Relaxed surfaces of GaGe2Fe9 (P63/mmc)

Miller indices refer to the conventional cell with roughly a = 5.2 Å, c = 12.7 Å. A slab's termination, or an adsorbate's site, needn't be the most stable one. Unless it was free, the lattice is the bulk crystal's, which may come from another functional.

A (10-10) slab with C added as an adsorbate (1 C, 36 Fe, 4 Ga and 8 Ge atoms, net moment 81.3 μB), relaxed in RPBE with the first 24 atoms held:
49
Lattice="5.2012 0 0 0 12.7564 0 0 0 21.6473" pbc="T T F"
Ga 0 9.567 5.738
Ge 0 1.063 5.815
Ge 0 5.315 5.815
Fe 2.601 9.567 6.013
Fe 2.601 1.078 6.064
Fe 2.601 5.3 6.064
Fe 1.305 3.189 6.553
Fe 3.897 3.189 6.553
Fe 1.32 7.444 6.563
Fe 3.881 7.444 6.563
Fe 1.32 11.691 6.563
Fe 3.881 11.691 6.563
Fe 1.309 1.05 8.098
Fe 3.893 1.05 8.098
Fe 1.309 5.328 8.098
Fe 3.893 5.328 8.098
Fe 1.329 9.567 8.063
Fe 3.872 9.567 8.063
Fe 2.601 3.189 8.679
Fe 2.601 7.445 8.727
Fe 2.601 11.69 8.727
Ga 0 3.189 8.823
Ge 0 7.468 8.824
Ge 0 11.667 8.824
Ge 2.601 1.075 10.332
Ge 2.601 5.287 10.291
Ga 2.601 9.573 10.332
Fe 0 1.051 10.393
Fe 0 5.317 10.411
Fe 0 9.575 10.425
Fe 1.25 3.168 11.101
Fe 3.951 3.168 11.101
Fe 1.272 7.447 11.06
Fe 3.93 7.447 11.06
Fe 1.284 11.698 11.067
Fe 3.917 11.698 11.067
Fe 1.248 1.089 12.588
Fe 3.953 1.089 12.588
Fe 1.403 5.314 12.555
Fe 3.798 5.314 12.555
Fe 1.253 9.536 12.592
Fe 3.948 9.536 12.592
Fe 0 11.685 13.102
Fe 0 7.292 13.173
Fe 0 3.303 13.259
Ge 2.601 7.483 13.299
Ge 2.601 11.688 13.332
Ga 2.601 3.139 13.382
C 0 5.2 13.67

A (10-10) slab with C added as an adsorbate (1 C, 36 Fe, 4 Ga and 8 Ge atoms, net moment 81.3 μB), relaxed in RPBE with the first 24 atoms held:
49
Lattice="5.2012 0 0 0 12.7564 0 0 0 21.6473" pbc="T T F"
Ga 0 9.567 5.738
Ge 0 1.063 5.815
Ge 0 5.315 5.815
Fe 2.601 9.567 6.013
Fe 2.601 1.078 6.064
Fe 2.601 5.3 6.064
Fe 1.305 3.189 6.553
Fe 3.897 3.189 6.553
Fe 1.32 7.444 6.563
Fe 3.881 7.444 6.563
Fe 1.32 11.691 6.563
Fe 3.881 11.691 6.563
Fe 1.309 1.05 8.098
Fe 3.893 1.05 8.098
Fe 1.309 5.328 8.098
Fe 3.893 5.328 8.098
Fe 1.329 9.567 8.063
Fe 3.872 9.567 8.063
Fe 2.601 3.189 8.679
Fe 2.601 7.445 8.727
Fe 2.601 11.69 8.727
Ga 0 3.189 8.823
Ge 0 7.468 8.824
Ge 0 11.667 8.824
Ge 2.601 1.09 10.336
Ge 2.601 5.288 10.336
Ga 2.601 9.567 10.292
Fe 0 1.064 10.395
Fe 0 5.314 10.395
Fe 0 9.567 10.438
Fe 1.269 3.189 11.09
Fe 3.933 3.189 11.09
Fe 1.269 7.427 11.072
Fe 3.932 7.427 11.072
Fe 1.269 11.708 11.072
Fe 3.932 11.708 11.072
Fe 1.246 1.044 12.587
Fe 3.955 1.044 12.587
Fe 1.246 5.335 12.587
Fe 3.955 5.335 12.587
Fe 1.406 9.567 12.567
Fe 3.795 9.567 12.567
Fe 0 3.189 13.137
Fe 0 7.575 13.211
Fe 0 11.559 13.211
Ge 2.601 7.393 13.303
Ge 2.601 11.741 13.303
Ga 2.601 3.189 13.406
C 0 9.567 13.672

A (10-10) slab with O added as an adsorbate (36 Fe, 4 Ga, 8 Ge and 1 O atoms, net moment 83.2 μB), relaxed in RPBE with the first 24 atoms held:
49
Lattice="5.2012 0 0 0 12.7564 0 0 0 21.6473" pbc="T T F"
Ga 0 9.567 5.738
Ge 0 1.063 5.815
Ge 0 5.315 5.815
Fe 2.601 9.567 6.013
Fe 2.601 1.078 6.064
Fe 2.601 5.3 6.064
Fe 1.305 3.189 6.553
Fe 3.897 3.189 6.553
Fe 1.32 7.444 6.563
Fe 3.881 7.444 6.563
Fe 1.32 11.691 6.563
Fe 3.881 11.691 6.563
Fe 1.309 1.05 8.098
Fe 3.893 1.05 8.098
Fe 1.309 5.328 8.098
Fe 3.893 5.328 8.098
Fe 1.329 9.567 8.063
Fe 3.872 9.567 8.063
Fe 2.601 3.189 8.679
Fe 2.601 7.445 8.727
Fe 2.601 11.69 8.727
Ga 0 3.189 8.823
Ge 0 7.468 8.824
Ge 0 11.667 8.824
Ge 2.601 1.074 10.326
Ge 2.601 5.282 10.325
Ga 2.601 9.572 10.326
Fe 0 1.056 10.38
Fe 0 5.322 10.433
Fe 0 9.564 10.447
Fe 1.29 7.435 11.033
Fe 3.911 7.435 11.033
Fe 1.246 3.167 11.112
Fe 3.955 3.167 11.112
Fe 1.281 11.695 11.061
Fe 3.92 11.695 11.061
Fe 1.24 1.046 12.57
Fe 3.961 1.046 12.57
Fe 1.406 5.277 12.586
Fe 3.795 5.277 12.586
Fe 1.276 9.549 12.586
Fe 3.925 9.549 12.586
Fe 0 7.407 13.076
Fe 0 11.663 13.113
Fe 0 3.175 13.277
Ge 2.601 7.476 13.309
Ge 2.601 11.679 13.342
Ga 2.601 3.05 13.411
O 0 5.089 13.813

A (10-10) slab with O added as an adsorbate (36 Fe, 4 Ga, 8 Ge and 1 O atoms, net moment 83.3 μB), relaxed in RPBE with the first 24 atoms held:
49
Lattice="5.2012 0 0 0 12.7564 0 0 0 21.6473" pbc="T T F"
Ga 0 9.567 5.738
Ge 0 1.063 5.815
Ge 0 5.315 5.815
Fe 2.601 9.567 6.013
Fe 2.601 1.078 6.064
Fe 2.601 5.3 6.064
Fe 1.305 3.189 6.553
Fe 3.897 3.189 6.553
Fe 1.32 7.444 6.563
Fe 3.881 7.444 6.563
Fe 1.32 11.691 6.563
Fe 3.881 11.691 6.563
Fe 1.309 1.05 8.098
Fe 3.893 1.05 8.098
Fe 1.309 5.328 8.098
Fe 3.893 5.328 8.098
Fe 1.329 9.567 8.063
Fe 3.872 9.567 8.063
Fe 2.601 3.189 8.679
Fe 2.601 7.445 8.727
Fe 2.601 11.69 8.727
Ga 0 3.189 8.823
Ge 0 7.468 8.824
Ge 0 11.667 8.824
Ge 2.601 1.094 10.325
Ge 2.601 5.284 10.325
Ga 2.601 9.567 10.325
Fe 0 1.061 10.403
Fe 0 5.318 10.403
Fe 0 9.567 10.491
Fe 1.285 7.422 11.05
Fe 3.916 7.422 11.05
Fe 1.285 11.712 11.05
Fe 3.916 11.712 11.05
Fe 1.265 3.189 11.091
Fe 3.937 3.189 11.091
Fe 1.257 1.073 12.576
Fe 3.945 1.073 12.576
Fe 1.257 5.306 12.576
Fe 3.945 5.306 12.576
Fe 1.415 9.567 12.61
Fe 3.787 9.567 12.609
Fe 0 7.464 13.121
Fe 0 11.671 13.121
Fe 0 3.189 13.158
Ge 2.601 7.355 13.317
Ge 2.601 11.779 13.317
Ga 2.601 3.189 13.416
O 0 9.567 13.829

A (10-10) slab (36 Fe, 4 Ga and 8 Ge atoms, net moment 83.1 μB), relaxed in RPBE with the first 24 atoms held:
48
Lattice="5.2012 0 0 0 12.7564 0 0 0 21.6473" pbc="T T F"
Ga 0 9.567 5.738
Ge 0 1.063 5.815
Ge 0 5.315 5.815
Fe 2.601 9.567 6.013
Fe 2.601 1.078 6.064
Fe 2.601 5.3 6.064
Fe 1.305 3.189 6.553
Fe 3.897 3.189 6.553
Fe 1.32 7.444 6.563
Fe 3.881 7.444 6.563
Fe 1.32 11.691 6.563
Fe 3.881 11.691 6.563
Fe 1.309 1.05 8.098
Fe 3.893 1.05 8.098
Fe 1.309 5.328 8.098
Fe 3.893 5.328 8.098
Fe 1.329 9.567 8.063
Fe 3.872 9.567 8.063
Fe 2.601 3.189 8.679
Fe 2.601 7.445 8.727
Fe 2.601 11.69 8.727
Ga 0 3.189 8.823
Ge 0 7.468 8.824
Ge 0 11.667 8.824
Ge 2.601 1.093 10.324
Ge 2.601 5.283 10.324
Ga 2.601 9.567 10.321
Fe 0 1.062 10.419
Fe 0 5.316 10.419
Fe 0 9.566 10.467
Fe 1.293 7.427 11.045
Fe 3.908 7.427 11.045
Fe 1.293 11.705 11.046
Fe 3.908 11.705 11.046
Fe 1.269 3.188 11.091
Fe 3.932 3.188 11.091
Fe 1.278 1.067 12.582
Fe 3.923 1.067 12.582
Fe 1.278 5.305 12.582
Fe 3.923 5.305 12.582
Fe 1.296 9.564 12.587
Fe 3.906 9.564 12.587
Fe 0 3.185 13.149
Fe 0 7.45 13.076
Fe 0 11.677 13.077
Ge 2.601 7.436 13.328
Ge 2.601 11.692 13.329
Ga 2.601 3.185 13.419
